Relaxed structures from a DFT study of the reaction HfCl3* → HfCl2* + Cl* (further dissociation; following HfCl4 → HfCl3* + Cl*; the grafted Hf is bonded to two O of the surface) on bare monoclinic HfO2(-111)

They can include metastable forms and reference structures, such as a clean host or a free molecule. Learned potentials proposed many of the starting structures, and made any amorphous part.

A slab (Cl4Hf37O72), relaxed in r2SCAN+rVV10 with the first 36 atoms held:
113
Lattice="11.8704 0 0 -4.9449 11.0328 0 0 0 25" pbc="T T F"
O 7.925 3.174 6
O 2.319 6.852 6
O -3.286 10.529 6
O 10.59 0.415 6.448
O 4.985 4.093 6.448
O -0.62 7.771 6.448
O 4.385 0.5 6.553
O -1.22 4.177 6.553
O 5.045 7.855 6.553
O 8.164 0.628 6.949
Hf 9.442 2.306 6.904
O 2.559 4.306 6.949
Hf 3.837 5.984 6.904
O -3.046 7.983 6.949
Hf -1.768 9.662 6.904
O 1.771 1.988 7.136
O 8.036 5.665 7.136
O 2.431 9.343 7.136
Hf 3.791 2.556 7.16
Hf -1.815 6.234 7.16
Hf 4.451 9.911 7.16
Hf 6.25 0.095 7.445
Hf 0.579 0.316 7.425
Hf 0.645 3.773 7.445
Hf 6.844 3.994 7.425
Hf 6.91 7.45 7.445
Hf 1.239 7.671 7.425
O 5.826 2.099 7.943
O 0.221 5.776 7.943
O 6.486 9.454 7.943
O -0.571 2.208 8.154
O 5.695 5.886 8.154
O 0.089 9.564 8.154
O 8.513 3.061 8.492
O 2.908 6.738 8.492
O -2.697 10.416 8.492
O 3.723 2.868 9.122
O -1.865 6.58 9.123
O 4.394 10.255 9.13
O 6.642 0.182 9.51
O 1.024 3.848 9.488
O 7.299 7.527 9.505
O 0.229 0.264 9.729
O 6.486 3.935 9.74
O 0.901 7.648 9.749
Hf 5.495 2.019 10.026
Hf -0.121 5.707 10.022
Hf 6.138 9.381 10.037
O 4.219 0.422 10.235
O -1.393 4.12 10.2
O 4.877 7.766 10.175
Hf -0.284 2.243 10.272
Hf 5.977 5.913 10.297
Hf 0.372 9.631 10.319
O 9.651 1.681 10.535
Hf 8.538 3.522 10.503
Hf 2.947 7.207 10.47
Hf -2.675 10.889 10.506
O 4.027 5.336 10.557
O -1.563 9.034 10.585
Hf 2.754 3.746 10.715
Hf -2.839 7.438 10.721
Hf 8.435 0.102 10.788
O 8.042 5.495 11.043
O 1.738 1.825 11.061
O 2.445 9.229 11.064
O 7.201 1.911 11.287
O 1.6 5.591 11.253
O -3.973 9.29 11.282
O 4.463 2.858 11.61
O -1.077 6.583 11.621
O 5.176 10.182 11.619
O -0.315 2.722 12.287
O 5.989 6.374 12.309
O 0.41 10.033 12.415
O 8.868 3.484 12.645
O 3.194 7.198 12.556
O -2.351 10.92 12.673
O 2.371 3.694 12.798
O -3.207 7.343 12.787
O 8.275 0.185 12.938
Hf 2.083 9.047 13.178
Hf 1.327 1.791 13.338
Hf 7.691 5.436 13.313
Hf 2.013 5.684 13.297
Hf -3.57 9.317 13.329
Hf 7.451 2.048 13.371
O 6.385 3.814 13.408
O 0.24 0.065 13.599
Hf 4.387 3.241 13.562
Hf -1.141 6.961 13.577
O 0.905 7.495 13.67
Hf 5.252 10.384 13.73
O 0.112 5.197 13.829
O 5.619 1.458 13.866
Hf -1.176 3.654 13.875
O 6.414 8.71 13.898
Hf 5.082 7.002 14
Hf -0.679 10.91 14.036
O -1.688 8.893 14.115
O 3.19 1.743 14.245
O 3.867 5.218 14.167
O 3.907 8.84 14.18
O -2.314 5.457 14.267
O 0.214 2.59 14.756
O 6.651 6.156 14.795
O 1.634 9.98 14.917
Cl 8.79 2.619 15.422
O 4.635 10.866 15.554
Hf 3.202 9.715 16.102
Cl -1.051 10.757 16.382
Cl 3.951 7.389 16.597
Cl 2.531 10.426 18.228

A slab (Cl4Hf37O72), relaxed in r2SCAN+rVV10 with the first 36 atoms held:
113
Lattice="11.8704 0 0 -4.9449 11.0328 0 0 0 25" pbc="T T F"
O 7.925 3.174 6
O 2.319 6.852 6
O -3.286 10.529 6
O 10.59 0.415 6.448
O 4.985 4.093 6.448
O -0.62 7.771 6.448
O 4.385 0.5 6.553
O -1.22 4.177 6.553
O 5.045 7.855 6.553
O 8.164 0.628 6.949
Hf 9.442 2.306 6.904
O 2.559 4.306 6.949
Hf 3.837 5.984 6.904
O -3.046 7.983 6.949
Hf -1.768 9.662 6.904
O 1.771 1.988 7.136
O 8.036 5.665 7.136
O 2.431 9.343 7.136
Hf 3.791 2.556 7.16
Hf -1.815 6.234 7.16
Hf 4.451 9.911 7.16
Hf 6.25 0.095 7.445
Hf 0.579 0.316 7.425
Hf 0.645 3.773 7.445
Hf 6.844 3.994 7.425
Hf 6.91 7.45 7.445
Hf 1.239 7.671 7.425
O 5.826 2.099 7.943
O 0.221 5.776 7.943
O 6.486 9.454 7.943
O -0.571 2.208 8.154
O 5.695 5.886 8.154
O 0.089 9.564 8.154
O 8.513 3.061 8.492
O 2.908 6.738 8.492
O -2.697 10.416 8.492
O 3.746 2.9 9.128
O -1.876 6.571 9.123
O 4.388 10.261 9.125
O 6.642 0.185 9.501
O 1.038 3.867 9.494
O 7.289 7.531 9.5
O 0.218 0.266 9.743
O 6.5 3.94 9.726
O 0.884 7.617 9.73
Hf 5.522 2.027 10.048
Hf -0.129 5.697 10.016
Hf 6.135 9.392 10.042
O 4.219 0.436 10.201
O -1.393 4.1 10.187
O 4.88 7.764 10.183
Hf -0.281 2.255 10.295
Hf 5.983 5.908 10.266
Hf 0.349 9.614 10.262
Hf 8.536 3.521 10.526
Hf 2.949 7.197 10.467
Hf -2.682 10.889 10.501
O 9.66 1.67 10.586
O 4.029 5.353 10.577
O -1.568 9.028 10.577
Hf 2.772 3.732 10.729
Hf -2.863 7.45 10.741
Hf 8.377 0.116 10.755
O 1.793 1.837 11.013
O 8.019 5.512 11.047
O 2.388 9.192 11.016
O 7.233 1.925 11.335
O 1.625 5.594 11.285
O -3.989 9.287 11.28
O 4.556 2.94 11.615
O -1.111 6.557 11.597
O 5.068 10.126 11.624
O -0.173 2.796 12.282
O 5.972 6.291 12.312
O 0.386 10.095 12.329
O 8.891 3.647 12.646
O 3.269 7.314 12.613
O -2.332 10.933 12.628
O -3.259 7.379 12.806
O 2.463 3.654 12.868
O 3.062 11.026 12.857
Hf 2.093 9.066 13.127
O 0.149 0.109 13.199
Hf 1.325 1.777 13.287
Hf 7.744 5.412 13.324
Hf 1.997 5.689 13.314
Hf -3.634 9.383 13.396
Hf 7.861 2.003 13.545
Hf 4.518 3.439 13.549
Hf -1.112 6.91 13.539
O 0.905 7.479 13.533
O 6.5 3.638 13.592
Hf 5.158 10.599 13.611
O 9.816 1.548 13.748
O 0.157 5.177 13.907
Hf 5.139 7.087 13.906
O 6.301 8.816 13.879
Hf -0.69 10.632 13.947
Hf -1.176 3.543 14.002
O -1.648 8.82 14.089
O 4.172 1.638 14.179
O -2.287 5.493 14.231
O 3.844 5.349 14.252
O 3.636 9.126 14.529
O 0.415 2.599 14.761
O 6.599 6.175 14.77
O 1.041 9.872 14.816
O 7.207 1.157 15.223
Cl -2.927 10.911 15.495
Cl 9.004 3.307 15.843
Hf 2.642 10.466 15.91
Cl 5.113 10.872 16.272
Cl 1.914 10.031 18.087

A slab (Cl4Hf37O72), relaxed in r2SCAN+rVV10 with the first 36 atoms held:
113
Lattice="11.8704 0 0 -4.9449 11.0328 0 0 0 25" pbc="T T F"
O 7.924 3.174 6
O 2.319 6.852 6
O -3.286 10.529 6
O 10.59 0.416 6.448
O 4.985 4.093 6.448
O -0.62 7.771 6.448
O 4.385 0.5 6.553
O -1.22 4.177 6.553
O 5.045 7.855 6.553
O 8.164 0.628 6.949
Hf 9.442 2.306 6.904
O 2.559 4.306 6.949
Hf 3.837 5.984 6.904
O -3.046 7.983 6.949
Hf -1.768 9.662 6.904
O 1.771 1.988 7.136
O 8.036 5.665 7.136
O 2.431 9.343 7.136
Hf 3.79 2.556 7.16
Hf -1.815 6.234 7.16
Hf 4.451 9.911 7.16
Hf 6.25 0.095 7.445
Hf 0.579 0.316 7.425
Hf 0.645 3.773 7.445
Hf 6.844 3.994 7.425
Hf 6.91 7.45 7.445
Hf 1.239 7.671 7.425
O 5.826 2.098 7.943
O 0.221 5.776 7.943
O 6.486 9.454 7.943
O -0.571 2.208 8.154
O 5.695 5.886 8.154
O 0.09 9.564 8.154
O 8.513 3.06 8.492
O 2.908 6.738 8.492
O -2.697 10.416 8.492
O 3.737 2.915 9.134
O -1.87 6.568 9.133
O 4.4 10.279 9.118
O 6.629 0.183 9.497
O 1.055 3.861 9.506
O 7.296 7.521 9.493
O 6.501 3.955 9.709
O 0.884 7.623 9.734
O 0.234 0.268 9.751
Hf -0.114 5.691 10.025
Hf 6.138 9.384 10.049
Hf 5.475 2.054 10.076
O 4.202 0.427 10.201
O -1.387 4.102 10.161
O 4.872 7.784 10.158
Hf -0.249 2.255 10.282
Hf 5.976 5.912 10.257
Hf 0.345 9.623 10.258
Hf 8.543 3.537 10.488
Hf 2.942 7.221 10.464
Hf -2.686 10.864 10.5
O 9.686 1.685 10.626
O 4.028 5.389 10.589
O -1.572 9.005 10.565
Hf 8.383 0.122 10.714
Hf -2.858 7.43 10.75
Hf 2.827 3.736 10.796
O 8.015 5.509 11.047
O 2.378 9.225 11.019
O 1.834 1.814 11.072
O 7.241 1.937 11.274
O 1.632 5.625 11.295
O -4.019 9.231 11.291
O 4.56 2.953 11.647
O -1.117 6.513 11.642
O 5.078 10.149 11.63
O -0.079 2.888 12.23
O 5.995 6.373 12.287
O 0.366 10.122 12.327
O 8.891 3.641 12.611
O 3.256 7.399 12.614
O -2.383 10.785 12.593
O 8.036 0.05 12.818
O 2.478 3.729 12.928
O -3.238 7.337 12.852
Hf 2.073 9.127 13.139
O 0.163 0.167 13.191
Hf 1.54 1.738 13.32
Hf 7.718 5.406 13.298
Hf 2 5.766 13.31
Hf 7.819 2.037 13.391
Hf -3.666 9.353 13.411
O 6.477 3.652 13.524
Hf -1.146 6.851 13.597
O 0.868 7.542 13.553
Hf 5.183 10.685 13.612
Hf -1.033 3.504 13.836
Hf 4.461 3.484 13.831
O 3.714 1.582 13.897
O 9.765 1.678 13.918
Hf 5.143 7.125 13.883
O 6.257 8.884 13.91
Hf -0.757 10.611 13.93
O 0.177 5.216 13.955
O -1.647 8.782 14.117
O 3.836 5.479 14.213
O -2.312 5.333 14.312
O 3.603 9.265 14.54
O 0.462 2.569 14.715
O 6.603 6.198 14.743
O 1.042 10.065 14.801
O 7.339 1.384 15.205
Cl -2.993 10.82 15.514
Hf 2.653 10.652 15.89
Cl 4.663 3.252 16.19
Cl 5.133 10.948 16.295
Cl 1.903 10.251 18.061
